Relaxed surfaces of CaSnTi2O6 (Pmc21)

Miller indices refer to the conventional cell with roughly a = 7.7 Å, b = 5.5 Å, c = 5.6 Å. A slab's termination, or an adsorbate's site, needn't be the most stable one. Unless it was free, the lattice is the bulk crystal's, which may come from another functional.

A (100) slab (4 Ca, 24 O, 4 Sn and 8 Ti atoms), relaxed in r2SCAN with the first 18 atoms held:
40
Lattice="5.5155 0 0 0 5.6218 0 0 0 28.5957" pbc="T T F"
Ti 4.117 2.643 11.387
Ti 1.398 5.454 11.387
O 0.18 1.668 11.549
O 5.336 4.479 11.549
O 1.429 0.185 13.382
Sn 1.2 2.378 13.382
O 4.086 2.996 13.382
Sn 4.316 5.189 13.382
O 0.18 1.668 15.214
O 5.336 4.479 15.214
Ti 4.117 2.643 15.376
Ti 1.398 5.454 15.376
O 2.906 1.309 15.654
O 2.61 4.12 15.654
O 1.021 0.13 17.234
Ca 1.37 2.528 17.234
O 4.494 2.94 17.234
Ca 4.145 5.339 17.234
O 0.139 1.593 7.433
O 5.376 4.404 7.433
Ti 4.24 2.659 7.733
Ti 1.276 5.47 7.733
O 2.912 1.387 7.896
O 2.603 4.198 7.896
Ca 1.439 2.57 9.381
Ca 4.076 5.381 9.381
O 0.978 0.123 9.518
O 4.537 2.934 9.518
O 2.902 1.327 11.07
O 2.613 4.138 11.07
O 3.033 1.233 18.687
O 2.483 4.044 18.687
Ti 4.126 2.593 19.084
Ti 1.39 5.404 19.084
O 0.322 1.788 19.453
O 5.194 4.599 19.453
O 2.073 0.11 20.875
O 3.442 2.921 20.875
Sn 1.461 2.099 21.296
Sn 4.054 4.91 21.296

A (100) slab (4 Ca, 24 O, 4 Sn and 8 Ti atoms), relaxed in r2SCAN:
40
Lattice="5.5155 0 0 0 5.6218 0 0 0 30.4284" pbc="T T F"
O 1.613 0.032 7.631
Sn 1.804 2.056 7.691
O 0.243 1.825 9.124
O 5.215 4.465 9.353
Ti 1.318 5.338 9.358
O 2.925 1.452 9.574
Ti 4.262 2.822 9.628
O 2.582 4.076 9.841
O 1.001 0.211 11.334
Ca 1.461 2.527 11.329
Ca 4.094 5.428 11.301
O 4.565 2.836 11.383
O 2.902 1.336 12.944
O 2.613 4.147 12.888
Ti 1.371 5.476 13.125
Ti 4.122 2.652 13.314
O 0.171 1.668 13.439
O 5.32 4.485 13.364
O 1.467 0.194 15.218
Sn 1.225 2.396 15.232
O 4.048 3.005 15.211
Sn 4.291 5.207 15.197
O 5.345 4.479 16.99
O 0.196 1.674 17.065
Ti 1.393 5.463 17.115
Ti 4.144 2.665 17.304
O 2.902 1.336 17.54
O 2.613 4.147 17.485
O 0.951 0.025 19.045
Ca 1.421 2.617 19.127
O 4.515 3.022 19.095
Ca 4.055 5.338 19.099
O 2.933 1.265 20.587
Ti 1.253 0.012 20.801
O 2.591 4.263 20.854
O 0.301 1.654 21.075
Ti 4.197 2.527 21.07
O 5.273 4.636 21.305
Sn 3.712 4.867 22.738
O 3.903 2.843 22.797

A (011) slab (6 Ca, 36 O, 6 Sn and 12 Ti atoms), relaxed in r2SCAN with the first 24 atoms held:
60
Lattice="7.7042 0 0 0 7.8757 0 0 0 26.6048" pbc="T T F"
Sn 3.852 6.868 11.221
Ca 0 6.88 11.447
Ca 0 2.955 11.46
Sn 3.852 3.181 11.476
O 1.58 0.95 11.69
O 6.124 0.95 11.69
O 2.019 4.402 11.707
O 5.685 4.402 11.707
O 1.58 6.612 13.447
O 6.124 6.612 13.447
Ti 1.858 0.847 13.488
Ti 5.847 0.847 13.488
O 0 4.335 13.455
Ti 1.858 4.812 13.516
Ti 5.847 4.812 13.516
O 3.852 0.573 13.714
O 3.852 4.581 13.786
O 2.019 2.647 13.932
O 5.685 2.647 13.932
O 0 0.898 13.966
Sn 3.852 2.855 15.158
Ca 0 2.868 15.384
Ca 0 6.818 15.397
Sn 3.852 7.044 15.413
Sn 3.852 7.479 7.648
O 1.877 0.607 7.738
O 5.828 0.607 7.738
Ca 0 3.118 7.813
O 1.462 4.913 7.798
O 6.243 4.913 7.798
Ca 0 6.763 7.918
O 1.54 2.767 9.527
O 6.164 2.767 9.527
Ti 1.898 4.828 9.514
Ti 5.807 4.828 9.514
O 0 0.467 9.584
O 3.852 0.705 9.61
Ti 1.839 0.967 9.552
Ti 5.865 0.967 9.552
O 3.852 4.543 9.728
O 2.081 6.684 9.888
O 5.623 6.684 9.888
O 0 4.977 10.027
O 2.01 0.385 15.585
O 5.694 0.385 15.585
O 1.609 4.834 15.568
O 6.095 4.834 15.568
O 1.794 2.591 17.302
O 5.911 2.591 17.302
O 0 0.497 17.389
Ti 1.868 0.803 17.352
Ti 5.836 0.803 17.352
Ti 1.835 4.68 17.363
Ti 5.869 4.68 17.363
O 0 4.586 17.744
O 3.852 0.511 17.763
O 3.852 4.609 17.824
O 1.998 6.498 17.846
O 5.706 6.498 17.846
Sn 3.852 6.496 18.998
